Relaxed structures: CuAl2AsSe2

In CuAl2AsSe2, every Se atom was replaced by S or Te. Each began in the structure of CuAl2AsSe2, and the atoms and the lattice relaxed within its symmetry.

CuAl2AsSe2 (I-4m2), relaxed in LDA+U (VASP):
{"group": "I-4m2", "cell": {"a": 3.919, "c": 16.698}, "sites": [["Al", "4e", 0, 0, 0.3354], ["As", "2c", 0, 0.5, 0.25], ["Cu", "2a", 0, 0, 0], ["Se", "4f", 0, 0.5, 0.5797]]}

CuAl2AsSe2 (I-4m2), relaxed in LDA (SIESTA):
{"group": "I-4m2", "cell": {"a": 3.932, "c": 16.699}, "sites": [["Al", "4e", 0, 0, 0.3348], ["As", "2c", 0, 0.5, 0.25], ["Cu", "2a", 0, 0, 0], ["Se", "4f", 0, 0.5, 0.5803]]}

CuAl2AsS2 (I-4m2), relaxed in LDA (SIESTA):
{"group": "I-4m2", "cell": {"a": 3.806, "c": 15.939}, "sites": [["Al", "4e", 0, 0, 0.3412], ["As", "2c", 0, 0.5, 0.25], ["Cu", "2a", 0, 0, 0], ["S", "4f", 0, 0.5, 0.5776]]}

CuAl2AsTe2 (I-4m2), relaxed in PBEsol (Quantum ESPRESSO):
{"group": "I-4m2", "cell": {"a": 4.15, "c": 17.791}, "sites": [["Al", "4e", 0, 0, 0.3268], ["As", "2c", 0, 0.5, 0.25], ["Cu", "2a", 0, 0, 0], ["Te", "4f", 0, 0.5, 0.582]]}

CuAl2AsTe2 (I-4m2), relaxed in r2SCAN (our DFT code):
{"group": "I-4m2", "cell": {"a": 4.159, "c": 17.893}, "sites": [["Al", "4e", 0, 0, 0.3265], ["As", "2c", 0, 0.5, 0.25], ["Cu", "2a", 0, 0, 0], ["Te", "4f", 0, 0.5, 0.5831]]}

CuAl2AsTe2 (I-4m2), relaxed in LDA+U (VASP):
{"group": "I-4m2", "cell": {"a": 4.117, "c": 17.672}, "sites": [["Al", "4e", 0, 0, 0.3272], ["As", "2c", 0, 0.5, 0.25], ["Cu", "2a", 0, 0, 0], ["Te", "4f", 0, 0.5, 0.5814]]}

CuAl2AsTe2 (I-4m2), relaxed in LDA (SIESTA):
{"group": "I-4m2", "cell": {"a": 4.128, "c": 17.644}, "sites": [["Al", "4e", 0, 0, 0.327], ["As", "2c", 0, 0.5, 0.25], ["Cu", "2a", 0, 0, 0], ["Te", "4f", 0, 0.5, 0.5818]]}

CuAl2AsS2 (I-4m2), held on the lattice of CuAl2AsSe2, relaxed in HSE06 (our DFT code):
{"group": "I-4m2", "cell": {"a": 3.96, "c": 17.038}, "sites": [["Al", "4e", 0, 0, 0.3377], ["As", "2c", 0, 0.5, 0.25], ["Cu", "2a", 0, 0, 0], ["S", "4f", 0, 0.5, 0.5852]]}

CuAl2AsS2 (I-4m2), held on the lattice of CuAl2AsSe2, relaxed in PBEsol (Quantum ESPRESSO):
{"group": "I-4m2", "cell": {"a": 3.948, "c": 16.792}, "sites": [["Al", "4e", 0, 0, 0.3401], ["As", "2c", 0, 0.5, 0.25], ["Cu", "2a", 0, 0, 0], ["S", "4f", 0, 0.5, 0.5798]]}

CuAl2AsS2 (I-4m2), held on the lattice of CuAl2AsSe2, relaxed in r2SCAN (our DFT code):
{"group": "I-4m2", "cell": {"a": 3.955, "c": 16.903}, "sites": [["Al", "4e", 0, 0, 0.3388], ["As", "2c", 0, 0.5, 0.25], ["Cu", "2a", 0, 0, 0], ["S", "4f", 0, 0.5, 0.5826]]}

CuAl2AsS2 (I-4m2), held on the lattice of CuAl2AsSe2, relaxed in LDA (SIESTA):
{"group": "I-4m2", "cell": {"a": 3.932, "c": 16.699}, "sites": [["Al", "4e", 0, 0, 0.3402], ["As", "2c", 0, 0.5, 0.25], ["Cu", "2a", 0, 0, 0], ["S", "4f", 0, 0.5, 0.5789]]}
